Relaxed structures from a DFT study of interstitial H in amorphous InGaZnO4 of low density (4.75 g/cm³)

They can include metastable forms and reference structures, such as a clean host or a free molecule. Learned potentials proposed many of the starting structures, and made any amorphous part.

A periodic cell (Ga24HIn24O96Zn24, charge +1), relaxed in HSE06:
169
Lattice="13.9776 0 0 0 13.9776 0 0 0 13.9776" pbc="T T T"
O 2.156 1.365 0.167
In 0.561 4.425 0.202
O 13.215 10.218 0.169
O 13.245 0.379 0.34
Zn 3.98 0.578 0.295
O 12.804 3.071 0.268
O 10.537 12.657 0.267
O 2.333 5.745 0.494
O 10.721 5.293 0.748
O 10.194 9.634 0.796
Ga 8.906 5.564 0.943
O 8.807 7.398 0.927
Ga 10.655 7.805 0.908
In 11.619 11.042 1.146
O 7.554 11.486 1.119
In 5.202 7.459 1.347
In 8.264 9.442 1.281
O 6.234 9.201 1.4
Zn 10.844 3.544 1.531
Ga 12.911 1.733 1.607
Ga 2.017 7.015 1.75
O 3.344 8.317 1.69
In 0.84 12.161 1.664
O 0.288 7.665 1.842
O 4.228 11.433 1.861
O 4.682 0.731 1.998
O 5.773 3.654 2.023
Ga 5.979 10.989 1.992
Zn 1.911 1.345 2.206
O 0.265 4.724 2.222
O 1.375 10.268 2.21
O 12.864 12.391 2.262
O 2.889 2.999 2.519
O 11.384 7.316 2.522
Ga 3.142 10.025 2.471
O 2.073 13.471 2.514
O 8.625 4.893 2.658
O 11.593 2.349 2.785
Ga 4.657 2.404 2.81
O 0.19 1.808 2.868
Zn 3.881 13.185 2.993
In 13.081 6.225 3.085
O 5.501 6.43 3.113
O 12.001 10.012 3.104
Ga 1.757 4.201 3.296
Zn 6.764 4.771 3.255
O 2.324 6.088 3.329
Zn 0.048 9.302 3.294
O 8.677 9.366 3.441
H 8.72 8.43 3.725
O 6.152 10.92 3.851
Ga 12.598 11.615 3.905
Ga 3.976 6.03 4.146
O 3.477 9.903 4.246
In 9.89 5.153 4.288
In 11.21 8.479 4.282
O 11.953 5.076 4.447
O 5.131 2.177 4.535
In 13.083 2.546 4.54
O 13.266 7.763 4.635
Ga 7.553 10.207 4.725
O 0.038 10.849 4.704
O 11.224 12.444 4.708
O 0.786 3.8 4.793
O 9.639 7.136 4.819
O 3.535 4.452 4.935
O 4.135 13.105 4.87
O 6.607 5.162 5.202
Zn 6.234 7.106 5.23
In 4.591 11.22 5.381
O 4.361 7.098 5.549
Zn 5.167 3.708 5.647
O 9.157 3.792 5.633
Zn 3.26 8.578 5.599
O 8.274 11.625 5.617
Zn 4.925 0.644 5.69
O 7.199 8.693 5.738
Zn 11.76 13.875 5.707
Zn 10.149 11.379 5.845
O 13.286 0.909 5.871
O 10.478 9.453 6.023
Zn 1.982 4.488 6.09
O 6.812 0.499 6.206
O 11.934 3.092 6.335
Zn 12.319 4.955 6.432
Zn 0.411 10.469 6.455
In 8.963 8.03 6.59
O 1.62 8.693 6.568
Zn 10.047 2.48 6.69
In 13.92 7.524 6.682
Ga 7.344 12.806 6.703
In 7.665 4.444 6.918
O 0.256 5.515 6.97
O 4.009 9.82 7.03
O 5.882 11.742 7.008
O 10.655 0.653 7.169
O 5.872 3.519 7.5
O 13.103 9.203 7.526
O 8.459 6.215 7.556
O 4.5 1.295 7.671
O 10.604 11.753 7.688
In 12.61 1.664 7.817
O 2.599 4.411 7.901
O 11.629 5.842 8.044
O 1.391 11.082 7.976
In 6.783 1.445 8.059
Ga 2.521 9.541 8.124
O 8.485 2.802 8.196
In 11.209 9.807 8.2
Zn 3.995 3.189 8.265
O 8.103 13.469 8.254
Zn 4.929 10.988 8.368
Ga 9.913 13.33 8.35
Ga 0.891 4.517 8.515
O 9.89 8.217 8.502
O 0.271 2.771 8.628
Ga 9.948 6.35 8.654
O 13.411 0.125 9.05
O 11.252 2.811 9.154
Ga 4.137 0.745 9.407
O 1.549 8.642 9.404
Zn 0.039 9.892 9.399
O 2.663 13.638 9.359
Ga 2.148 11.913 9.495
O 3.561 10.72 9.567
In 1.134 1.16 9.681
Ga 9.518 3.252 9.686
In 12.064 4.604 9.82
O 12.264 10.563 9.8
O 5.913 0.812 9.933
O 0.033 5.335 9.891
O 3.147 2.24 9.979
O 9.842 5.08 9.966
O 10.534 13.447 10.043
In 12.483 12.609 10.161
O 0.711 11.587 10.548
O 8.911 2.423 11.204
Zn 2.042 8.147 11.153
Zn 9.63 0.494 11.401
Zn 0.964 5.507 11.547
O 2.711 6.454 11.614
O 1.165 1.04 11.7
O 11.786 4.222 11.86
In 6.391 0.781 11.964
O 11.366 1.007 12.247
In 2.872 2.36 12.175
O 12.7 12.457 12.209
O 1.452 3.858 12.448
O 0.934 9.056 12.391
O 8.114 13.711 12.44
O 4.391 0.728 12.458
In 0.291 11.05 12.521
O 4.196 3.893 12.798
Ga 11.584 2.71 12.85
Ga 8.532 3.072 12.942
Ga 3.49 5.597 13.027
Zn 11.807 5.717 13.081
O 13.793 6.092 13.111
O 6.857 2.376 13.164
Ga 0.907 0.276 13.311
Ga 11.834 13.59 13.329
O 11.642 7.621 13.391
O 7.914 4.718 13.641
O 1.318 12.488 13.637
O 5.14 6.145 13.807
In 13.634 8.16 13.759
O 10.025 2.703 13.905
In 5.888 4.083 13.972
Zn 8.601 12.679 13.971

A periodic cell (Ga24HIn24O96Zn24, charge +1), relaxed in r2SCAN:
169
Lattice="13.9776 0 0 0 13.9776 0 0 0 13.9776" pbc="T T T"
In 5.892 4.064 0.029
O 2.146 1.377 0.184
In 0.557 4.403 0.193
Zn 3.972 0.568 0.302
O 12.8 3.064 0.278
O 13.327 10.276 0.253
O 10.532 12.66 0.272
O 13.247 0.37 0.351
O 2.35 5.675 0.528
O 10.742 5.313 0.695
O 10.226 9.627 0.713
Ga 10.648 7.794 0.848
Ga 8.924 5.574 0.928
O 8.797 7.403 0.903
O 7.548 11.485 1.072
In 11.624 11.039 1.164
In 5.231 7.477 1.345
In 8.339 9.468 1.444
Zn 10.904 3.583 1.492
Ga 12.912 1.718 1.621
O 3.334 8.282 1.633
O 6.286 9.186 1.559
In 0.821 12.04 1.64
Ga 2.022 6.968 1.769
O 0.302 7.645 1.834
O 4.229 11.399 1.88
O 4.651 0.702 2.012
Ga 6.005 11.013 2.003
O 5.761 3.675 2.089
Zn 1.89 1.295 2.226
O 0.22 4.737 2.214
O 12.862 12.413 2.277
O 1.404 10.214 2.382
O 2.872 2.966 2.538
O 11.296 7.287 2.514
Ga 3.184 9.959 2.499
O 2.031 13.42 2.485
O 8.656 4.875 2.641
Ga 4.636 2.384 2.812
O 11.569 2.368 2.775
O 0.199 1.892 2.873
Zn 3.831 13.131 2.99
In 13.06 6.289 3.092
O 5.494 6.449 3.149
O 12.016 10 3.107
Zn 6.791 4.875 3.193
Ga 1.686 4.158 3.251
O 2.341 6.023 3.351
Zn 0.016 9.272 3.429
O 8.977 9.627 3.441
O 6.298 11.049 3.842
Ga 12.586 11.614 3.911
In 10.777 8.586 4.094
Ga 3.985 5.971 4.182
O 3.767 9.694 4.199
In 9.996 5.012 4.252
O 12.058 4.946 4.419
O 5.131 2.047 4.52
In 13.015 2.68 4.524
O 13.284 7.769 4.606
Ga 7.777 10.322 4.623
O 0.028 10.893 4.75
O 11.227 12.476 4.721
O 0.82 3.8 4.815
O 4.109 12.996 4.865
O 3.628 4.396 5.01
H 7.971 6.125 4.972
O 9.641 6.936 4.972
O 7.095 5.686 5.111
Zn 6.106 7.506 5.07
In 4.739 11.127 5.357
Zn 4.984 0.48 5.648
O 9.059 3.713 5.577
O 4.362 7.055 5.587
Zn 3.225 8.54 5.621
O 7.239 8.872 5.697
O 8.358 11.714 5.675
Zn 11.818 13.918 5.658
Zn 4.981 3.358 5.812
O 13.274 1.027 5.855
Zn 10.222 11.393 5.899
O 10.44 9.448 6.047
Zn 1.993 4.518 6.087
O 6.826 0.52 6.229
O 11.833 3.156 6.38
Zn 12.312 4.994 6.47
Zn 0.361 10.52 6.498
In 13.877 7.558 6.627
In 8.92 8.044 6.626
O 1.608 8.726 6.562
Zn 9.979 2.445 6.666
Ga 7.391 12.829 6.745
In 7.682 4.497 6.934
O 0.253 5.537 6.953
O 4.044 9.804 7.031
O 5.891 11.809 7.035
O 10.653 0.662 7.143
O 5.881 3.614 7.457
O 13.116 9.228 7.563
O 4.524 1.393 7.662
O 8.425 6.243 7.662
O 10.681 11.779 7.737
In 12.575 1.711 7.821
O 2.606 4.483 7.906
O 1.403 11.111 7.963
In 6.817 1.451 8.095
O 11.637 5.876 8.069
Ga 2.53 9.57 8.114
O 8.486 2.838 8.214
In 11.211 9.798 8.234
Zn 3.946 3.238 8.334
O 8.128 13.519 8.301
Zn 4.895 11.068 8.358
Ga 9.947 13.356 8.356
Ga 0.887 4.588 8.514
O 9.872 8.235 8.553
O 0.238 2.847 8.655
Ga 9.955 6.375 8.702
O 13.409 0.154 9.021
O 11.259 2.791 9.224
O 2.654 13.691 9.303
Ga 4.134 0.78 9.392
O 1.571 8.664 9.406
Zn 0.043 9.871 9.43
Ga 2.138 11.963 9.469
O 3.552 10.769 9.562
In 1.11 1.206 9.684
Ga 9.528 3.265 9.717
In 12.098 4.607 9.825
O 5.901 0.831 9.943
O 0.048 5.425 9.894
O 12.28 10.541 9.854
O 3.145 2.281 9.983
O 9.873 5.088 10.006
In 12.506 12.612 10.149
O 10.559 13.473 10.052
O 0.699 11.646 10.523
Zn 2.04 8.125 11.142
O 8.88 2.417 11.214
Zn 9.641 0.5 11.402
Zn 0.983 5.527 11.548
O 2.737 6.459 11.639
O 1.178 1.008 11.704
O 11.846 4.224 11.869
In 6.395 0.768 11.985
O 11.386 1.005 12.228
In 2.865 2.352 12.196
O 12.697 12.456 12.215
O 0.918 9.065 12.346
O 1.429 3.848 12.409
O 8.137 13.709 12.431
O 4.379 0.716 12.465
In 0.296 11.065 12.494
Ga 11.601 2.704 12.838
O 4.201 3.88 12.815
Ga 8.534 3.048 12.97
Zn 11.858 5.738 13.05
Ga 3.502 5.589 13.054
O 13.837 6.108 13.111
O 6.862 2.338 13.233
Ga 0.912 0.259 13.331
Ga 11.828 13.59 13.333
O 11.687 7.637 13.362
O 1.357 12.473 13.632
O 7.914 4.702 13.653
O 5.158 6.127 13.831
In 13.674 8.183 13.784
O 10.048 2.699 13.904
Zn 8.606 12.653 13.951

A periodic cell (Ga24HIn24O96Zn24, charge +1), relaxed in HSE06:
169
Lattice="13.9776 0 0 0 13.9776 0 0 0 13.9776" pbc="T T T"
In 5.89 4.071 0.002
O 2.155 1.351 0.185
In 0.537 4.437 0.188
O 13.265 10.237 0.19
Zn 3.969 0.539 0.304
O 12.792 3.074 0.27
O 10.545 12.633 0.265
O 13.248 0.385 0.361
O 2.334 5.702 0.5
O 10.736 5.306 0.705
O 10.21 9.614 0.739
Ga 10.644 7.786 0.846
Ga 8.925 5.566 0.931
O 8.797 7.392 0.909
O 7.531 11.468 1.071
In 11.627 11.012 1.155
In 5.207 7.467 1.331
In 8.314 9.452 1.414
Zn 10.877 3.562 1.5
O 6.267 9.171 1.5
Ga 12.922 1.746 1.617
O 3.332 8.28 1.677
In 0.831 12.081 1.678
Ga 2.007 6.971 1.76
O 0.288 7.631 1.79
O 4.222 11.394 1.868
O 4.659 0.705 2.011
O 5.781 3.656 2.047
Ga 5.989 10.983 1.991
Zn 1.905 1.309 2.229
O 0.219 4.755 2.206
O 1.376 10.224 2.334
O 12.861 12.375 2.268
O 11.303 7.304 2.518
Ga 3.154 9.975 2.493
O 2.038 13.436 2.525
O 2.889 2.974 2.557
O 8.675 4.863 2.649
Ga 4.656 2.39 2.798
O 11.59 2.367 2.786
O 0.213 1.919 2.861
Zn 3.847 13.132 2.99
In 13.06 6.299 3.097
O 5.486 6.404 3.097
O 11.992 9.992 3.117
Ga 1.677 4.159 3.241
Zn 6.798 4.869 3.163
O 2.347 6.011 3.324
Zn 0.016 9.279 3.428
O 8.908 9.613 3.419
O 6.248 10.984 3.838
Ga 12.574 11.601 3.911
In 10.692 8.607 4.043
Ga 3.99 5.975 4.142
O 3.649 9.804 4.227
In 9.986 5.029 4.275
O 12.033 4.987 4.425
O 5.176 2.096 4.506
In 13.043 2.651 4.533
O 13.422 7.737 4.589
Ga 7.74 10.312 4.628
O 0.021 10.898 4.749
O 11.229 12.465 4.725
O 0.816 3.806 4.809
O 4.143 13.026 4.865
O 3.635 4.43 5.019
H 7.96 6.129 4.971
O 9.598 6.952 4.951
O 7.091 5.689 5.115
Zn 6.122 7.485 5.175
In 4.717 11.157 5.371
O 4.345 7.09 5.526
Zn 5.03 0.518 5.608
O 9.086 3.754 5.632
Zn 3.224 8.576 5.614
O 8.335 11.731 5.628
O 7.256 8.874 5.738
Zn 11.778 13.92 5.67
O 13.267 0.997 5.846
Zn 4.988 3.395 5.811
Zn 10.193 11.383 5.882
O 10.436 9.439 6.009
Zn 2 4.525 6.08
O 6.844 0.527 6.249
O 11.874 3.139 6.366
Zn 12.319 4.989 6.469
Zn 0.394 10.519 6.495
In 13.92 7.565 6.612
In 8.944 8.048 6.63
O 1.629 8.737 6.596
Zn 10.011 2.474 6.718
Ga 7.395 12.826 6.742
In 7.684 4.512 6.96
O 0.247 5.547 6.965
O 4.064 9.803 7.044
O 5.901 11.805 7.029
O 10.663 0.659 7.171
O 5.875 3.671 7.458
O 13.121 9.215 7.545
O 4.561 1.431 7.698
O 8.421 6.263 7.67
O 10.63 11.749 7.726
In 12.603 1.694 7.811
O 2.593 4.469 7.908
O 1.422 11.114 7.982
In 6.817 1.439 8.112
O 11.609 5.849 8.076
Ga 2.554 9.578 8.134
O 8.457 2.839 8.235
In 11.233 9.804 8.222
O 8.134 13.506 8.296
Zn 3.97 3.275 8.38
Zn 4.95 11.025 8.372
Ga 9.949 13.337 8.367
Ga 0.876 4.56 8.503
O 9.899 8.243 8.541
O 0.268 2.804 8.63
Ga 9.947 6.383 8.713
O 13.411 0.154 9.046
O 11.239 2.813 9.171
O 2.668 13.695 9.316
Ga 4.142 0.795 9.405
O 1.599 8.679 9.423
Zn 0.07 9.894 9.415
Ga 2.166 11.962 9.49
O 3.584 10.778 9.569
In 1.121 1.191 9.695
Ga 9.517 3.271 9.722
In 12.068 4.605 9.823
O 12.302 10.571 9.818
O 0.029 5.359 9.893
O 5.91 0.814 9.955
O 3.155 2.282 10.009
O 9.847 5.093 10.011
O 10.563 13.451 10.059
In 12.515 12.619 10.171
O 0.735 11.633 10.551
O 8.906 2.416 11.22
Zn 2.07 8.142 11.162
Zn 9.638 0.482 11.412
Zn 0.982 5.498 11.536
O 2.73 6.444 11.619
O 1.185 1.01 11.711
O 11.806 4.205 11.855
In 6.39 0.754 11.992
In 2.865 2.346 12.212
O 12.74 12.482 12.221
O 11.37 0.994 12.261
O 1.439 3.841 12.443
O 0.948 9.065 12.378
O 8.121 13.697 12.439
O 4.389 0.709 12.471
In 0.314 11.058 12.515
Ga 11.583 2.699 12.846
O 4.197 3.877 12.811
Ga 8.528 3.053 12.961
Ga 3.492 5.583 13.038
Zn 11.829 5.724 13.041
O 13.809 6.099 13.078
O 6.854 2.356 13.188
Ga 0.906 0.255 13.332
Ga 11.841 13.581 13.35
O 11.668 7.625 13.356
O 7.911 4.701 13.657
O 1.338 12.472 13.666
O 5.143 6.13 13.813
In 13.656 8.168 13.754
O 10.03 2.699 13.908
Zn 8.61 12.639 13.958

A periodic cell (Ga24HIn24O96Zn24, charge +1), relaxed in r2SCAN:
169
Lattice="13.9776 0 0 0 13.9776 0 0 0 13.9776" pbc="T T T"
In 5.786 4.067 0.041
O 10.298 6.12 0.072
O 2.076 1.461 0.21
In 0.555 4.455 0.182
O 13.37 10.355 0.204
O 10.505 12.586 0.195
Zn 3.864 0.592 0.332
O 12.772 3.185 0.316
O 13.187 0.457 0.371
O 2.343 5.745 0.503
Ga 10.892 7.757 0.689
O 10.123 9.445 0.654
Ga 8.801 5.554 0.855
In 11.591 10.964 1.036
O 7.575 11.625 1.196
In 5.415 7.491 1.407
O 6.268 9.34 1.398
In 8.31 9.599 1.505
Ga 12.789 1.84 1.61
O 8.002 7.158 1.57
In 0.777 12.083 1.623
O 3.465 8.286 1.738
Ga 2.119 7.006 1.793
Zn 10.03 3.042 1.903
O 0.379 7.675 1.863
O 4.204 11.469 1.913
O 4.615 0.679 2.02
Ga 5.976 11.1 2.033
O 5.808 3.562 2.062
Zn 1.788 1.344 2.242
O 0.293 4.749 2.224
O 12.784 12.386 2.202
O 1.407 10.228 2.254
O 11.35 7.208 2.4
O 8.87 4.564 2.505
H 8.152 7.124 2.529
Ga 3.182 9.994 2.498
O 1.943 13.469 2.531
O 2.869 2.952 2.557
O 11.386 2.176 2.794
Ga 4.623 2.34 2.848
O 0.076 1.927 2.875
O 11.983 9.965 2.963
Zn 3.747 13.168 3.034
In 13.108 6.248 3.094
O 5.591 6.361 3.149
Ga 1.748 4.192 3.296
Zn 6.798 4.629 3.286
Zn 0.05 9.261 3.337
O 2.38 6.054 3.364
O 8.964 9.574 3.468
Ga 12.522 11.575 3.822
O 6.242 10.931 3.875
In 10.875 8.547 4.034
Ga 4.037 5.99 4.173
In 10.01 4.997 4.332
O 3.548 9.861 4.269
O 12.088 4.893 4.411
O 5.181 2.119 4.55
In 13.047 2.639 4.585
O 13.213 7.775 4.575
Ga 7.706 10.182 4.668
O 13.938 10.829 4.664
O 11.209 12.423 4.719
O 0.841 3.782 4.831
O 9.701 6.949 4.811
O 4.125 13.07 4.885
O 3.608 4.411 4.973
Zn 6.31 7.081 5.138
O 6.694 5.104 5.161
In 4.678 11.183 5.387
O 9.1 3.583 5.495
O 4.444 7.07 5.565
Zn 3.312 8.531 5.619
Zn 4.957 0.581 5.702
Zn 5.205 3.637 5.678
O 7.248 8.657 5.662
O 8.287 11.573 5.732
Zn 11.853 13.838 5.669
O 13.288 0.968 5.885
Zn 10.17 11.354 5.884
O 10.484 9.412 5.993
Zn 2.034 4.501 6.098
O 6.846 0.479 6.219
O 11.853 3.12 6.392
Zn 0.388 10.496 6.409
Zn 12.39 4.949 6.462
In 8.996 7.962 6.531
O 1.622 8.703 6.508
Zn 10 2.351 6.629
In 13.884 7.551 6.597
Ga 7.362 12.783 6.756
In 7.719 4.373 6.882
O 0.3 5.538 6.942
O 10.676 0.6 7.147
O 4.035 9.79 7.056
O 5.842 11.805 7.073
O 5.906 3.495 7.515
O 8.543 6.128 7.5
O 13.12 9.227 7.524
O 4.506 1.288 7.66
O 10.64 11.751 7.73
In 12.573 1.671 7.84
O 2.631 4.433 7.914
O 1.384 11.097 7.909
In 6.794 1.416 8.087
O 11.695 5.824 8.052
Ga 2.495 9.541 8.082
O 8.54 2.761 8.172
Zn 4.003 3.179 8.239
In 11.203 9.772 8.189
O 8.113 13.473 8.313
Zn 4.865 11.033 8.393
Ga 9.928 13.328 8.377
Ga 0.918 4.579 8.516
O 9.893 8.172 8.482
Ga 10.001 6.317 8.636
O 0.209 2.858 8.668
O 13.42 0.136 9.029
O 11.28 2.741 9.263
O 2.625 13.667 9.332
Ga 4.113 0.75 9.399
O 1.528 8.648 9.38
Zn 0.006 9.864 9.381
Ga 2.104 11.944 9.427
O 3.498 10.736 9.577
In 1.113 1.215 9.686
Ga 9.543 3.251 9.676
In 12.142 4.551 9.819
O 12.242 10.531 9.828
O 0.068 5.423 9.887
O 5.88 0.809 9.958
O 3.129 2.261 9.963
O 9.883 5.064 9.958
In 12.491 12.597 10.135
O 10.557 13.519 10.073
O 0.652 11.627 10.474
Zn 2.114 8.229 11.119
O 8.854 2.471 11.197
Zn 9.605 0.544 11.412
Zn 1.03 5.575 11.525
O 2.759 6.533 11.616
O 1.139 1.059 11.708
O 11.812 4.324 11.884
In 6.326 0.776 12.002
In 2.83 2.399 12.175
O 12.734 12.594 12.204
O 1.382 3.877 12.382
O 1.176 9.218 12.43
O 8.092 13.742 12.431
O 4.319 0.761 12.499
O 11.165 1.153 12.478
In 0.356 11.166 12.48
O 4.146 3.95 12.782
Zn 11.912 6.006 12.801
Ga 8.416 3.171 12.87
Ga 11.505 2.895 12.982
Ga 3.517 5.691 13.049
O 13.884 6.173 13.091
O 6.812 2.367 13.213
O 11.966 7.94 13.213
Ga 0.839 0.355 13.345
Ga 11.797 13.647 13.354
O 7.742 4.788 13.575
O 1.357 12.585 13.641
In 13.921 8.266 13.79
O 5.143 6.166 13.876
Zn 8.565 12.707 13.943
O 9.89 3.085 13.975

A periodic cell (Ga24HIn24O96Zn24, charge +1), relaxed in HSE06:
169
Lattice="13.9776 0 0 0 13.9776 0 0 0 13.9776" pbc="T T T"
In 5.788 4.074 0.026
O 10.301 6.114 0.088
O 2.084 1.436 0.218
In 0.534 4.48 0.186
O 13.335 10.323 0.172
O 10.515 12.573 0.199
Zn 3.86 0.562 0.333
O 12.764 3.193 0.312
O 13.183 0.474 0.375
O 2.329 5.765 0.489
Ga 10.887 7.757 0.68
O 10.118 9.442 0.665
Ga 8.798 5.553 0.851
In 11.598 10.954 1.034
O 7.557 11.606 1.178
In 5.387 7.494 1.392
O 6.263 9.324 1.369
In 8.296 9.595 1.476
Ga 12.756 1.855 1.613
O 8.024 7.159 1.566
In 0.796 12.106 1.661
Ga 2.106 7.014 1.785
O 0.372 7.675 1.83
O 3.457 8.292 1.76
Zn 9.975 2.999 1.887
O 4.201 11.463 1.913
O 4.621 0.682 2.018
O 5.802 3.563 2.039
Ga 5.966 11.079 2.022
Zn 1.773 1.358 2.247
O 0.295 4.772 2.225
O 12.8 12.358 2.196
O 1.399 10.244 2.26
O 11.364 7.234 2.395
O 8.87 4.563 2.502
H 8.175 7.133 2.52
Ga 3.171 10.002 2.512
O 2.867 2.955 2.571
O 1.947 13.487 2.563
O 11.332 2.124 2.755
Ga 4.624 2.343 2.838
O 0.049 1.937 2.876
O 11.963 9.973 2.972
Zn 3.759 13.178 3.043
In 13.103 6.26 3.098
O 5.59 6.364 3.123
Ga 1.751 4.209 3.289
Zn 6.794 4.641 3.263
O 2.393 6.054 3.346
Zn 0.045 9.267 3.345
O 8.926 9.574 3.438
Ga 12.519 11.574 3.824
O 6.218 10.902 3.864
In 10.813 8.566 3.991
Ga 4.046 6.002 4.152
In 10.013 5.01 4.317
O 3.523 9.899 4.285
O 12.072 4.933 4.416
O 5.178 2.132 4.54
In 13.136 2.577 4.644
O 13.295 7.761 4.565
Ga 7.689 10.182 4.659
O 13.928 10.84 4.675
O 11.216 12.423 4.72
O 0.868 3.779 4.832
O 9.681 6.957 4.785
O 4.135 13.073 4.897
O 3.625 4.439 4.973
O 6.705 5.103 5.15
Zn 6.314 7.079 5.15
In 4.679 11.195 5.394
O 9.144 3.629 5.536
O 4.446 7.091 5.533
Zn 3.324 8.555 5.628
Zn 4.952 0.601 5.704
Zn 5.218 3.65 5.668
O 7.266 8.658 5.662
O 8.271 11.595 5.689
Zn 11.832 13.828 5.705
O 13.314 0.912 5.922
Zn 10.149 11.35 5.862
O 10.476 9.407 5.958
Zn 2.061 4.512 6.1
O 6.833 0.481 6.239
O 11.917 3.088 6.373
Zn 12.386 4.944 6.449
Zn 0.406 10.496 6.415
In 9.008 7.962 6.516
O 1.639 8.709 6.532
In 13.919 7.556 6.578
Zn 10.039 2.377 6.661
Ga 7.361 12.784 6.752
In 7.722 4.386 6.88
O 0.291 5.546 6.949
O 4.042 9.793 7.071
O 5.858 11.785 7.068
O 10.691 0.602 7.176
O 5.917 3.51 7.511
O 8.526 6.147 7.497
O 13.122 9.207 7.513
O 4.508 1.312 7.68
O 10.606 11.73 7.713
In 12.599 1.651 7.857
O 2.624 4.434 7.924
O 1.388 11.094 7.939
O 11.661 5.793 8.049
In 6.788 1.426 8.088
Ga 2.509 9.546 8.102
O 8.527 2.769 8.171
In 11.216 9.776 8.171
Zn 4.013 3.201 8.276
O 8.121 13.471 8.299
Zn 4.91 10.992 8.406
Ga 9.93 13.31 8.384
Ga 0.905 4.552 8.504
O 9.909 8.18 8.456
O 0.25 2.811 8.642
Ga 9.983 6.325 8.632
O 13.418 0.135 9.075
O 11.269 2.769 9.216
Ga 4.117 0.757 9.407
O 1.551 8.66 9.401
Zn 0.023 9.878 9.369
O 2.635 13.665 9.351
Ga 2.121 11.938 9.456
O 3.525 10.746 9.588
In 1.124 1.198 9.706
Ga 9.533 3.26 9.667
In 12.108 4.565 9.815
O 12.253 10.553 9.792
O 0.051 5.362 9.886
O 5.887 0.81 9.957
O 3.138 2.256 9.989
O 9.854 5.075 9.954
O 10.557 13.494 10.079
In 12.494 12.595 10.165
O 0.674 11.617 10.509
Zn 2.139 8.241 11.141
O 8.869 2.475 11.187
Zn 9.605 0.535 11.418
Zn 1.025 5.547 11.519
O 2.75 6.52 11.611
O 1.149 1.063 11.723
O 11.783 4.31 11.869
In 6.323 0.775 11.998
In 2.834 2.394 12.194
O 12.748 12.597 12.219
O 1.401 3.875 12.424
O 8.076 13.74 12.434
O 4.332 0.757 12.505
O 11.157 1.145 12.498
O 1.186 9.213 12.457
In 0.367 11.159 12.507
Ga 8.41 3.187 12.844
O 4.147 3.945 12.789
Zn 11.887 5.996 12.79
Ga 11.493 2.893 12.985
Ga 3.504 5.68 13.043
O 13.862 6.164 13.072
O 6.806 2.389 13.169
O 11.95 7.928 13.2
Ga 0.832 0.354 13.355
Ga 11.804 13.644 13.368
O 7.737 4.795 13.571
O 1.336 12.583 13.673
In 13.9 8.254 13.769
O 5.128 6.167 13.873
Zn 8.571 12.699 13.941
O 9.871 3.09 13.956
